Relaxed crystal structures

TiTaH3 (R3m), relaxed in r2SCAN:
{"group": "R3m", "cell": {"a": 3.04, "c": 15.943}, "sites": [["Ti", "3a", 0, 0, 0], ["Ta", "3a", 0, 0, 0.5053], ["H", "3a", 0, 0, 0.3796], ["H", "3a", 0, 0, 0.6241], ["H", "3a", 0, 0, 0.1226]]}

TiTaH3 (Pmm2), relaxed in r2SCAN:
{"group": "Pmm2", "cell": {"a": 3.279, "b": 3.3, "c": 3.897}, "sites": [["Ti", "1a", 0, 0, 0], ["Ta", "1d", 0.5, 0.5, 0.5118], ["H", "1b", 0, 0.5, 0.2516], ["H", "1c", 0.5, 0, 0.2564], ["H", "1c", 0.5, 0, 0.7596]]}

NaRhH3 (Pm-3m), relaxed in PBEsol:
{"group": "Pm-3m", "cell": {"a": 3.499}, "sites": [["Na", "1a", 0, 0, 0], ["Rh", "1b", 0.5, 0.5, 0.5], ["H", "3c", 0, 0.5, 0.5]]}

MgCoH3 (Pm-3m), relaxed in PBEsol:
{"group": "Pm-3m", "cell": {"a": 3.263}, "sites": [["Mg", "1a", 0, 0, 0], ["Co", "1b", 0.5, 0.5, 0.5], ["H", "3c", 0, 0.5, 0.5]]}

CsIrH3 (P63/mmc), relaxed in r2SCAN:
{"group": "P6_3/mmc", "cell": {"a": 6.208, "c": 5.294}, "sites": [["Cs", "2d", "1/3", "2/3", 0.75], ["Ir", "2a", 0, 0, 0], ["H", "6h", 0.1115, 0.223, 0.25]]}

HfTiH3 (R3m), relaxed in r2SCAN:
{"group": "R3m", "cell": {"a": 3.195, "c": 15.777}, "sites": [["Ti", "3a", 0, 0, 0], ["Hf", "3a", 0, 0, 0.5066], ["H", "3a", 0, 0, 0.3758], ["H", "3a", 0, 0, 0.6321], ["H", "3a", 0, 0, 0.123]]}

HfTiH3 (R3m), relaxed in PBEsol:
{"group": "R3m", "cell": {"a": 3.21, "c": 15.489}, "sites": [["Hf", "3a", 0, 0, 0], ["Ti", "3a", 0, 0, 0.5034], ["H", "3a", 0, 0, 0.3799], ["H", "3a", 0, 0, 0.6225], ["H", "3a", 0, 0, 0.1329]]}

TiTaH3 (Pmm2), relaxed in PBEsol:
{"group": "Pmm2", "cell": {"a": 3.276, "b": 3.303, "c": 3.825}, "sites": [["Ti", "1a", 0, 0, 0], ["Ta", "1d", 0.5, 0.5, 0.5111], ["H", "1b", 0, 0.5, 0.2471], ["H", "1c", 0.5, 0, 0.2538], ["H", "1c", 0.5, 0, 0.7609]]}

TiCrH3 (R3m), relaxed in r2SCAN:
{"group": "R3m", "cell": {"a": 3.015, "c": 15.44}, "sites": [["Ti", "3a", 0, 0, 0], ["Cr", "3a", 0, 0, 0.5011], ["H", "3a", 0, 0, 0.3763], ["H", "3a", 0, 0, 0.6186], ["H", "3a", 0, 0, 0.1243]]}
